Relaxed structures: I41/amd Sn(110) on Pa-3 CuS2(100)

10 cells of Sn(110) on 4 of CuS2(100), with [1-10] along [011]; the film is strained by +2.3% and −1.3% in the plane and −0.1% along its normal. The learned potential PET-MAD placed the film on the substrate, for up to three pairs of terminations. DFT then relaxed up to 6 Å on each side of the interface, with the rest of the substrate held and the rest of the film rigid, and the same atoms of each slab alone.

The interface (Cu32S64Sn60), relaxed in r2SCAN+rVV10:
156
Lattice="5.7607 5.7607 0 -11.5214 11.5214 0 0 0 35.84" pbc="T T F"
S -0.616 0.732 6.849
S -6.376 6.493 6.849
S -0.616 6.493 6.849
S -6.376 12.254 6.849
S -2.267 3.613 6.851
S 3.494 3.613 6.851
S -8.028 9.374 6.851
S -2.267 9.374 6.851
Cu -0.111 2.946 7.644
Cu -2.778 5.828 7.644
Cu 2.983 5.828 7.644
Cu -5.872 8.707 7.644
Cu -0.111 8.707 7.644
Cu -8.539 11.588 7.644
Cu -2.778 11.588 7.644
Cu -5.872 14.468 7.644
S 2.281 2.369 7.916
S -5.165 5.249 7.917
S 0.596 5.249 7.917
S -3.48 8.13 7.916
S 2.281 8.13 7.916
S -10.926 11.009 7.917
S -5.165 11.009 7.917
S -3.48 13.89 7.916
S -0.605 2.273 9.824
S -2.277 5.155 9.825
S 3.484 5.155 9.825
S -6.365 8.034 9.824
S -0.605 8.034 9.824
S -8.037 10.916 9.825
S -2.277 10.916 9.825
S -6.365 13.795 9.824
Cu 2.853 2.876 10.326
Cu -5.736 5.757 10.325
Cu 0.025 5.757 10.325
Cu -2.908 8.636 10.326
Cu 2.853 8.636 10.326
Cu -11.496 11.518 10.325
Cu -5.736 11.518 10.325
Cu -2.908 14.397 10.326
S 0.588 3.47 10.948
S -3.468 6.351 10.95
S 2.293 6.351 10.95
S -5.172 9.23 10.948
S 0.588 9.23 10.948
S -9.229 12.112 10.95
S -3.468 12.112 10.95
S -5.172 14.991 10.948
S -2.279 3.516 12.643
S -0.54 6.396 12.638
S -2.314 9.214 12.605
S -0.573 0.618 12.662
S 3.496 3.499 12.677
S -8.091 9.202 12.674
S -6.391 12.082 12.654
S -0.619 12.107 12.664
Cu 0.031 2.942 13.228
Cu -2.862 5.776 13.249
Cu 0.035 8.669 13.238
Cu -2.93 11.481 13.242
Cu 2.942 5.824 13.271
Cu -5.818 8.621 13.264
Cu -8.649 11.524 13.257
Cu -5.792 14.413 13.277
S -3.509 8.023 13.734
S 2.306 2.338 13.839
S 0.672 5.225 13.767
S 2.331 8.102 13.831
S -5.22 10.877 13.795
S 0.562 10.933 13.827
S -10.902 10.961 13.815
S -3.55 13.771 13.789
S -0.546 2.505 15.513
S -2.393 10.762 15.53
S -2.306 5.269 15.601
S -6.472 7.939 15.618
S -0.413 8.003 15.551
S -8.114 10.912 15.617
S -6.398 13.78 15.582
S 3.63 5.303 15.723
Cu -2.726 8.527 15.828
Cu 0.054 0.246 15.935
Cu 0.004 5.734 15.932
Cu 2.905 3.034 16.044
Cu -5.858 11.445 16.012
Cu -0.128 11.425 16.04
Cu -2.965 14.311 15.982
Cu -2.904 3.073 16.057
S 0.721 3.66 16.687
S -9.335 12.136 16.74
S -3.446 6.571 16.763
S 0.602 9.345 16.809
S -3.645 11.851 16.762
S -5.486 9.231 16.933
S -5.08 14.765 16.867
S 2.625 6.643 16.974
Sn -1.627 7.851 18.374
Sn -0.946 1.326 18.523
Sn -7.629 8.765 18.495
Sn -5.952 12.854 18.663
Sn 3.379 3.408 18.784
Sn 0.521 5.744 18.751
Sn -0.422 11.89 18.763
Sn -2.576 3.911 18.878
Sn -3.224 10.391 18.964
Sn -9.824 10.936 19.061
Sn 1.429 7.967 20.629
Sn -5.093 8.48 20.596
Sn -2.856 6.307 20.723
Sn -9.665 13.333 20.741
Sn 3.546 5.636 20.821
Sn -7.244 10.855 20.836
Sn -3.472 12.752 20.753
Sn -0.347 3.802 20.937
Sn -5.718 14.924 20.939
Sn -0.766 10.018 21.052
Sn -0.57 6.713 22.718
Sn -6.88 7.248 22.727
Sn 0.051 0.387 22.799
Sn -2.969 9.076 22.801
Sn -9.122 9.653 22.822
Sn -7.566 13.631 22.844
Sn -2.334 2.7 22.856
Sn 1.794 4.469 22.925
Sn -4.409 5.005 22.932
Sn -5.064 11.339 22.858
Sn 0.645 2.547 24.882
Sn -1.66 4.851 24.882
Sn 2.373 6.579 24.882
Sn -3.964 7.155 24.882
Sn 0.069 8.884 24.882
Sn -6.268 9.46 24.882
Sn -2.236 11.188 24.882
Sn -8.572 11.764 24.882
Sn -4.54 13.492 24.882
Sn -6.844 15.796 24.882
Sn -1.369 1.685 27.006
Sn 2.663 3.414 27.006
Sn -3.673 3.99 27.006
Sn 0.359 5.718 27.006
Sn -5.978 6.294 27.006
Sn -1.945 8.022 27.006
Sn -8.282 8.598 27.006
Sn -4.249 10.326 27.006
Sn -10.586 10.903 27.006
Sn -6.554 12.631 27.006
Sn -0.505 3.7 29.005
Sn 3.527 5.429 29.005
Sn -2.81 6.005 29.005
Sn 1.223 7.733 29.005
Sn -5.114 8.309 29.005
Sn -1.082 10.037 29.005
Sn -7.418 10.613 29.005
Sn -3.386 12.342 29.005
Sn -9.723 12.918 29.005
Sn -5.69 14.646 29.005

The strained slab of I41/amd Sn(110) alone (Sn60), relaxed in r2SCAN+rVV10:
60
Lattice="5.7607 5.7607 0 -11.5214 11.5214 0 0 0 24" pbc="T T F"
Sn 1.703 3.623 6.875
Sn -0.602 5.928 6.877
Sn 3.431 7.656 6.875
Sn -2.906 8.232 6.875
Sn 1.127 9.96 6.875
Sn -5.21 10.536 6.875
Sn -1.178 12.265 6.877
Sn -7.514 12.841 6.876
Sn -3.482 14.569 6.876
Sn -5.786 16.873 6.876
Sn -0.756 3.534 8.785
Sn 3.276 5.262 8.784
Sn -3.061 5.838 8.785
Sn 0.973 7.567 8.785
Sn -5.364 8.143 8.785
Sn -1.332 9.87 8.784
Sn -7.668 10.447 8.784
Sn -3.637 12.175 8.784
Sn -9.973 12.751 8.785
Sn -5.94 14.479 8.785
Sn 0.908 4.816 10.995
Sn 4.941 6.545 10.995
Sn -1.396 7.121 10.995
Sn 2.636 8.849 10.995
Sn -3.7 9.425 10.995
Sn 0.332 11.153 10.995
Sn -6.004 11.73 10.995
Sn -1.972 13.458 10.995
Sn -8.309 14.034 10.995
Sn -4.276 15.762 10.995
Sn 0.555 2.571 12.993
Sn -1.749 4.875 12.993
Sn 2.283 6.603 12.993
Sn -4.053 7.179 12.993
Sn -0.021 8.907 12.993
Sn -6.358 9.483 12.993
Sn -2.325 11.211 12.993
Sn -8.662 11.788 12.993
Sn -4.629 13.516 12.993
Sn -6.934 15.82 12.993
Sn -1.458 1.709 15.116
Sn 2.574 3.437 15.116
Sn -3.763 4.013 15.116
Sn 0.27 5.742 15.116
Sn -6.067 6.318 15.116
Sn -2.035 8.046 15.116
Sn -8.371 8.622 15.116
Sn -4.339 10.35 15.116
Sn -10.676 10.926 15.116
Sn -6.643 12.654 15.116
Sn -0.595 3.724 17.115
Sn 3.438 5.452 17.115
Sn -2.899 6.028 17.115
Sn 1.133 7.757 17.115
Sn -5.203 8.333 17.115
Sn -1.171 10.061 17.115
Sn -7.508 10.637 17.115
Sn -3.475 12.365 17.115
Sn -9.812 12.941 17.115
Sn -5.78 14.669 17.115
